Relaxed surfaces of ZnBe3Se4 (P-43m)

Miller indices refer to the conventional cell with roughly a = 5.3 Å. A slab's termination, or an adsorbate's site, needn't be the most stable one. Unless it was free, the lattice is the bulk crystal's, which may come from another functional.

A (110) slab (9 Be, 12 Se and 3 Zn atoms), relaxed in r2SCAN with the first 8 atoms held:
24
Lattice="5.2931 0 0 0 7.4856 0 0 0 23.3856" pbc="T T F"
Se 1.386 3.743 10.713
Be 2.647 1.871 10.801
Be 2.647 5.614 10.801
Se 1.386 0 10.89
Be 0 0 12.673
Se 3.907 1.783 12.673
Zn 0 3.743 12.673
Se 3.907 5.703 12.673
Se 1.486 0 6.833
Se 1.245 3.743 7.011
Be 2.316 1.903 7.503
Be 2.316 5.583 7.503
Zn 0.076 0 8.81
Be 0.011 3.743 8.881
Se 3.937 1.954 8.952
Se 3.937 5.532 8.952
Se 1.41 0 14.461
Be 2.666 1.872 14.594
Se 1.39 3.743 14.649
Be 2.666 5.613 14.594
Be 4.929 3.743 15.939
Zn 4.944 0 16.032
Se 3.817 1.996 16.502
Se 3.817 5.49 16.502

A (100) slab (9 Be, 12 Se and 3 Zn atoms), relaxed in r2SCAN:
24
Lattice="5.2931 0 0 0 5.2931 0 0 0 29.8194" pbc="T T F"
Be 2.647 0 8.113
Se 3.956 1.519 8.168
Se 1.337 3.774 8.168
Zn 0 0 9.553
Be 2.647 2.647 9.645
Se 1.374 1.372 11.006
Se 3.92 3.922 11.006
Be 2.647 0 12.265
Be 0 2.647 12.265
Se 3.905 1.389 13.524
Se 1.388 3.904 13.524
Zn 0 0 14.91
Be 2.647 2.647 14.91
Se 1.389 1.388 16.295
Se 3.904 3.905 16.295
Be 2.647 0 17.555
Be 0 2.647 17.554
Se 3.922 1.374 18.814
Se 1.372 3.92 18.814
Be 2.647 2.647 20.175
Zn 0 0 20.266
Se 1.519 1.337 21.652
Be 0 2.647 21.706
Se 3.774 3.956 21.652

A (331) slab (27 Be, 36 Se and 9 Zn atoms), relaxed in r2SCAN with the first 24 atoms held:
72
Lattice="7.4856 0 0 3.7428 16.3146 0 0 0 24.0301" pbc="T T F"
Se 7.486 15.537 10.613
Se 1.96 7.238 10.67
Se 5.526 7.238 10.67
Se 3.743 15.497 10.785
Be 1.871 0.429 10.988
Be 5.614 0.429 10.988
Be 3.743 8.587 10.988
Zn 7.486 8.587 10.988
Se 3.743 4.375 11.827
Se 5.526 12.39 11.885
Se 9.446 12.39 11.885
Se 7.486 4.334 12
Be 1.871 5.581 12.203
Be 5.614 5.581 12.203
Be 3.743 13.739 12.203
Zn 7.486 13.739 12.203
Se 3.743 9.527 13.042
Se 1.783 1.227 13.099
Se 5.703 1.227 13.099
Se 7.486 9.486 13.214
Zn 3.743 2.576 13.417
Be 7.486 2.576 13.417
Be 5.614 10.733 13.417
Be 9.357 10.733 13.417
Se 7.486 0.189 6.905
Se 5.738 8.022 6.924
Se 9.234 8.022 6.924
Se 7.486 16.231 7.012
Zn 3.743 8.97 7.64
Be 1.901 0.802 7.73
Be 5.585 0.802 7.73
Be 7.486 8.932 7.732
Se 7.486 5.206 8.043
Se 3.743 5.085 8.17
Se 5.709 13.198 8.162
Se 9.263 13.198 8.162
Zn 3.743 14.523 8.338
Be 1.876 6.306 8.361
Be 5.609 6.306 8.361
Be 7.486 14.455 8.407
Se 7.486 10.392 9.396
Se 1.963 2.088 9.525
Se 5.523 2.088 9.525
Be 3.743 3.459 9.591
Zn 7.486 3.485 9.581
Se 3.743 10.362 9.592
Be 5.612 11.625 9.607
Be 9.359 11.625 9.607
Se 1.8 6.462 14.345
Se 5.686 6.462 14.345
Se 3.743 14.767 14.313
Se 7.486 14.661 14.504
Zn 3.743 7.842 14.745
Be 7.486 7.772 14.685
Be 5.622 15.951 14.682
Be 9.35 15.951 14.682
Be 1.872 4.627 15.369
Be 5.614 4.627 15.369
Be 7.486 12.73 15.362
Zn 3.743 12.785 15.467
Se 7.486 3.567 15.591
Se 5.717 11.538 15.66
Se 9.254 11.538 15.66
Se 3.743 3.619 15.886
Be 3.743 1.523 16.538
Zn 7.486 1.443 16.641
Be 5.65 9.584 16.626
Be 9.321 9.584 16.626
Se 2.015 0.315 16.847
Se 5.47 0.315 16.847
Se 7.486 8.465 16.861
Se 3.743 8.67 17.081

A (310) slab (21 Be, 28 Se and 7 Zn atoms), relaxed in r2SCAN with the first 26 atoms held:
56
Lattice="5.2931 0 0 0 16.7384 0 0 0 28.1676" pbc="T T F"
Se 3.907 8.448 11.194
Se 1.386 14.267 11.912
Zn 0 1.674 11.992
Be 0 10.043 11.992
Se 1.386 5.819 12.071
Be 2.647 7.532 12.828
Se 3.907 11.638 12.789
Be 2.647 15.901 12.828
Se 3.907 3.427 12.868
Se 1.386 9.246 13.586
Se 1.386 0.797 13.745
Be 0 5.022 13.665
Zn 0 13.391 13.665
Be 2.647 2.511 14.502
Se 3.907 6.616 14.463
Be 2.647 10.88 14.502
Se 3.907 15.144 14.542
Be 0 0 15.339
Se 1.386 4.224 15.26
Zn 0 8.369 15.339
Se 1.386 12.514 15.418
Se 3.907 1.595 16.137
Be 2.647 5.858 16.176
Se 3.907 10.122 16.216
Be 2.647 14.228 16.176
Se 1.386 15.941 16.934
Se 3.59 1.931 7.711
Zn 5.119 0.316 7.835
Se 1.411 15.735 8.653
Be 4.794 3.178 9.062
Se 3.732 4.983 9.34
Be 2.512 0.803 9.445
Se 3.753 13.575 9.414
Zn 5.282 11.975 9.51
Se 1.294 2.582 10.173
Be 5.248 15.042 10.315
Se 1.54 10.666 10.38
Zn 4.967 6.499 10.621
Be 2.632 4.217 11.135
Be 2.63 12.528 11.136
Se 3.861 16.691 11.079
Be 5.287 11.74 17.04
Zn 0.082 3.242 17.095
Se 1.394 7.462 17.149
Be 2.34 0.988 17.469
Se 4.078 13.506 17.825
Se 3.868 5.052 17.861
Be 2.685 9.278 17.901
Be 2.633 12.179 18.296
Se 1.22 10.801 18.74
Be 5.149 6.699 18.758
Se 1.415 2.314 18.902
Be 2.198 4.284 19.083
Be 2.424 7.032 19.316
Se 3.954 8.406 19.546
Se 1.153 5.718 20.321
